Relaxed surfaces of GaSbAl3As3 (Pmm2)

Miller indices refer to the conventional cell with roughly a = 4.1 Å, b = 8.2 Å, c = 5.8 Å. A slab's termination, or an adsorbate's site, needn't be the most stable one. Unless it was free, the lattice is the bulk crystal's, which may come from another functional.

A (010) slab (6 Al, 6 As, 2 Ga and 2 Sb atoms), relaxed in r2SCAN with the first 8 atoms held:
16
Lattice="4.0984 0 0 0 5.7898 0 0 0 28.5659" pbc="T T F"
As 2.049 4.19 11.241
Al 0 5.587 11.241
As 0 1.294 13.224
Al 2.049 2.686 13.176
Sb 2.049 4.191 15.342
Ga 0 5.788 15.342
As 0 1.294 17.461
Al 2.049 2.686 17.508
Sb 2.049 4.03 6.826
Ga 0 5.343 7.679
Al 2.049 2.754 9.202
As 0 1.342 9.308
As 2.049 4.219 19.463
Al 0 5.625 19.49
Al 2.049 2.306 20.945
As 0 1.153 21.572

A (010) slab (12 Al, 12 As, 4 Ga and 4 Sb atoms), relaxed in r2SCAN:
32
Lattice="4.0984 0 0 0 11.5795 0 0 0 30.6846" pbc="T T F"
Sb 2.049 9.81 6.816
Ga 0 11.044 7.67
As 0 7.018 9.058
Al 2.049 8.379 9.185
As 0 1.329 9.289
Al 2.049 2.536 9.768
Al 0 5.813 11.124
As 2.049 10.009 11.147
As 2.049 4.361 11.276
Al 0 11.373 11.354
Al 2.049 8.564 13.132
As 0 1.385 13.249
Al 2.049 2.787 13.207
As 0 7.173 13.21
Ga 0 5.887 15.307
Sb 2.049 10.078 15.312
Ga 0 0.097 15.378
Sb 2.049 4.288 15.372
As 0 7.175 17.435
As 0 1.383 17.475
Al 2.049 8.577 17.477
Al 2.049 2.774 17.552
Al 0 5.583 19.331
As 2.049 10.151 19.409
As 2.049 4.219 19.538
Al 0 0.024 19.561
Al 2.049 8.326 20.917
As 0 7.119 21.396
Al 2.049 2.589 21.499
As 0 1.228 21.626
Ga 0 5.254 23.015
Sb 2.049 4.02 23.869

A (100) slab (9 Al, 9 As, 3 Ga and 3 Sb atoms), relaxed in r2SCAN with the first 8 atoms held:
24
Lattice="5.7898 0 0 0 8.2023 0 0 0 24.526" pbc="T T F"
Ga 5.788 0 11.238
As 1.294 2.119 11.238
Al 5.587 4.101 11.238
As 1.294 6.084 11.238
Sb 4.191 0 13.288
Al 2.686 2.166 13.288
As 4.19 4.101 13.288
Al 2.686 6.036 13.288
As 1.46 2.109 6.984
As 1.46 6.093 6.984
Ga 0.375 0 7.552
Al 0.218 4.101 7.642
Al 2.646 2.161 9.145
Al 2.646 6.041 9.145
Sb 4.149 0 9.164
As 4.154 4.101 9.219
As 1.253 2.089 15.308
As 1.253 6.114 15.308
Al 5.578 4.101 15.371
Ga 5.682 0 15.484
Al 3.113 2.123 16.867
Al 3.113 6.08 16.867
As 4.328 4.101 17.478
Sb 4.349 0 17.816

A (122) slab (15 Al, 15 As, 5 Ga and 5 Sb atoms), relaxed in r2SCAN with the first 8 atoms held:
40
Lattice="10.0354 0 0 -3.3403 9.4679 0 0 0 22.6776" pbc="T T F"
Al -0.117 7.086 11.237
Sb 7.439 0.062 11.335
As 0.751 4.796 11.334
Al 3.23 4.817 11.298
As 7.441 7.105 11.299
Ga -0.001 0.001 11.441
As 4.094 2.489 11.367
Al 6.571 2.552 11.352
Sb 4.055 2.289 6.851
As 4.001 9.387 7.042
As 0.616 4.773 7.112
As 7.325 6.963 7.07
Ga 6.512 2.112 7.71
Al 2.954 4.54 7.714
Al 6.311 9.06 7.68
Al -0.386 6.876 7.753
Al 3.241 8.299 9.123
Al -0.104 3.768 9.245
Al 6.58 5.996 9.21
Sb 0.803 1.279 9.275
Ga 3.423 1.287 9.262
As 7.451 3.68 9.333
As 4.092 5.987 9.285
As 0.77 8.36 9.283
As 4.125 5.985 13.318
As 0.787 1.306 13.398
Al -0.067 3.635 13.397
As 7.483 3.668 13.355
Al 6.606 5.98 13.389
Sb 0.732 8.348 13.423
Al 3.263 1.399 13.475
Ga 3.347 8.333 13.557
Al 6.375 2.123 14.87
Al 3.056 4.462 14.87
Al 6.342 9.317 14.977
Ga -0.346 6.669 15.078
As 7.367 0.039 15.635
As 4.068 2.389 15.574
As 0.72 4.551 15.554
Sb 7.207 6.966 15.821

A (110) slab (9 Al, 9 As, 3 Ga and 3 Sb atoms), relaxed in r2SCAN with the first 12 atoms held:
24
Lattice="5.7898 0 0 0 9.1692 0 0 0 26.1437" pbc="T T F"
As 4.19 2.753 10.806
Ga 5.788 7.337 10.806
Al 2.686 4.484 11.671
As 1.294 0.063 11.753
Al 5.587 1.837 12.639
Sb 4.191 6.421 12.639
As 1.294 3.61 13.525
Al 2.686 8.359 13.607
As 4.19 0.921 14.472
Ga 5.788 5.505 14.472
Al 2.686 2.652 15.337
As 1.294 7.401 15.419
As 1.567 2.132 8.065
Ga 5.689 0.552 8.294
Sb 4.015 7.943 8.767
Al 0.314 3.605 9.551
As 1.5 5.633 9.809
Al 2.772 0.907 9.921
Al 5.654 0.067 16.29
Sb 4.417 4.345 16.521
Al 3.226 6.594 16.723
As 1.142 1.973 17.204
Al 2.734 0.326 17.42
As 4.432 8.137 18.184

A (100) slab (18 Al, 18 As, 6 Ga and 6 Sb atoms), relaxed in r2SCAN:
48
Lattice="8.2023 0 0 0 11.5795 0 0 0 26.5752" pbc="T T F"
Sb 0 1.489 6.705
As 4.101 1.529 7.041
Al 2.11 2.624 7.687
Al 6.093 2.624 7.687
As 2.115 10.224 8.948
As 6.087 10.224 8.948
Ga 0 11.503 8.972
Al 4.101 0.101 9.102
As 2.089 4.557 9.229
As 6.113 4.557 9.229
Ga 0 5.726 9.645
Al 4.101 5.821 9.741
Sb 0 1.624 11.101
Al 2.167 9.154 11.092
Al 6.035 9.154 11.092
As 4.101 1.66 11.168
Sb 0 7.632 11.315
As 4.101 7.601 11.325
Al 2.151 3.124 11.365
Al 6.052 3.124 11.365
Ga 0 0.116 13.238
Al 4.101 0.333 13.231
As 2.12 4.614 13.32
As 6.082 4.614 13.32
Ga 0 5.906 13.337
Al 4.101 6.123 13.344
As 2.12 10.404 13.256
As 6.082 10.404 13.256
Al 2.151 8.914 15.21
Al 6.052 8.914 15.21
Sb 0 1.842 15.261
As 4.101 1.811 15.251
As 4.101 7.45 15.407
Al 2.167 3.364 15.483
Al 6.035 3.364 15.483
Sb 0 7.414 15.474
Al 4.101 0.031 16.834
Ga 0 11.515 16.931
As 2.089 10.347 17.346
As 6.113 10.347 17.346
Al 4.101 5.891 17.473
As 2.115 4.434 17.627
As 6.087 4.434 17.627
Ga 0 5.714 17.604
Al 2.11 8.414 18.888
Al 6.093 8.414 18.888
As 4.101 7.319 19.534
Sb 0 7.279 19.871
